Relaxed structures from a DFT study of these cases:
- solid C3H9B3Cl3N3 (SMILES CN1B(Cl)N(C)B(Cl)N(C)B1Cl); molecular crystal, 4 formula units per primitive cell
- gaseous C3H9B3Cl3N3 (SMILES CN1B(Cl)N(C)B(Cl)N(C)B1Cl); 4 formula units per primitive cell

They can include metastable forms, forms that only their symmetry keeps from distorting, and reference structures, such as a clean host or a free molecule. Many lattices were held, and may come from another functional.

The crystal (C3H9B3Cl3N3), relaxed in rev-vdW-DF2 with the lattice free:
{"group": "P-1", "cell": {"a": 7.52, "b": 9.017, "c": 14.927, "alpha": 91.1, "beta": 91.07, "gamma": 114.14}, "sites": [["B", "2i", 0.1265, 0.8682, 0.0657], ["B", "2i", 0.1959, 0.9646, 0.9111], ["B", "2i", 0.2211, 0.3828, 0.5493], ["B", "2i", 0.2637, 0.6655, 0.5216], ["B", "2i", 0.2917, 0.4927, 0.3976], ["B", "2i", 0.3836, 0.1398, 0.0391], ["C", "2i", 0.0659, 0.3143, 0.064], ["C", "2i", 0.2082, 0.5639, 0.6788], ["C", "2i", 0.2399, 0.2035, 0.4193], ["C", "2i", 0.3167, 0.0473, 0.1979], ["C", "2i", 0.3269, 0.7744, 0.3638], ["C", "2i", 0.4545, 0.2466, 0.8833], ["Cl", "2i", 0.0023, 0.2899, 0.859], ["Cl", "2i", 0.1537, 0.9257, 0.793], ["Cl", "2i", 0.1646, 0.2176, 0.6239], ["Cl", "2i", 0.2636, 0.8525, 0.5634], ["Cl", "2i", 0.3344, 0.4672, 0.2821], ["Cl", "2i", 0.4233, 0.6763, 0.919], ["H", "2i", 0.0005, 0.4005, 0.0803], ["H", "2i", 0.0598, 0.5542, 0.6913], ["H", "2i", 0.1205, 0.1541, 0.3686], ["H", "2i", 0.1348, 0.2946, 0.1253], ["H", "2i", 0.178, 0.3692, 0.0142], ["H", "2i", 0.1899, 0.9692, 0.2353], ["H", "2i", 0.2124, 0.1156, 0.4725], ["H", "2i", 0.2188, 0.7296, 0.3081], ["H", "2i", 0.2351, 0.474, 0.7186], ["H", "2i", 0.3114, 0.6859, 0.7016], ["H", "2i", 0.314, 0.8789, 0.397], ["H", "2i", 0.3502, 0.1747, 0.2161], ["H", "2i", 0.3768, 0.2194, 0.387], ["H", "2i", 0.3794, 0.225, 0.8176], ["H", "2i", 0.3977, 0.7479, 0.1256], ["H", "2i", 0.4432, 0.0215, 0.2175], ["H", "2i", 0.4687, 0.3651, 0.9104], ["H", "2i", 0.4736, 0.8144, 0.3363], ["N", "2i", 0.0835, 0.8414, 0.9714], ["N", "2i", 0.2329, 0.5369, 0.5829], ["N", "2i", 0.2528, 0.3601, 0.4565], ["N", "2i", 0.2738, 0.0184, 0.1007], ["N", "2i", 0.2943, 0.645, 0.4286], ["N", "2i", 0.343, 0.1165, 0.9444]]}

A free molecule (3 B, 3 C, 3 Cl, 9 H and 3 N atoms), relaxed in rev-vdW-DF2:
21
pbc="F F F"
H 2.289 2.29 -1.222
H 2.828 0.723 -1.883
H 3.245 1.184 -0.21
H -1.362 0.265 3.142
H -2.319 1.372 2.131
H -0.74 1.899 2.779
H -0.606 -2.572 -2.242
H -2.214 -2.028 -1.69
H -1.257 -3.135 -0.679
Cl 1.33 2.515 1.495
Cl 1.43 -1.188 -2.653
Cl -2.687 -1.325 1.091
B 0.587 1.117 0.668
B 0.644 -0.529 -1.188
B -1.184 -0.588 0.477
N 1.225 0.594 -0.508
N -0.62 0.533 1.17
N -0.565 -1.127 -0.699
C 2.467 1.232 -0.985
C -1.297 1.048 2.374
C -1.194 -2.281 -1.367

A free molecule (3 B, 3 C, 3 Cl, 9 H and 3 N atoms), relaxed in rev-vdW-DF2:
21
pbc="F F F"
H 2.319 1.584 -2.005
H 3.266 0.441 -1.024
H 2.785 2.017 -0.337
H -0.564 0.954 3.268
H -2.168 0.477 2.647
H -1.51 2.097 2.287
H -0.617 -2.494 -2.31
H -2.228 -1.967 -1.753
H -1.282 -3.109 -0.772
Cl 1.285 2.458 1.623
Cl 1.434 -1.095 -2.659
Cl -2.72 -1.362 1.036
B 0.583 1.093 0.711
B 0.626 -0.498 -1.183
B -1.209 -0.595 0.473
N 1.22 0.602 -0.475
N -0.633 0.5 1.193
N -0.586 -1.102 -0.719
C 2.468 1.196 -0.987
C -1.256 1.035 2.418
C -1.212 -2.231 -1.43
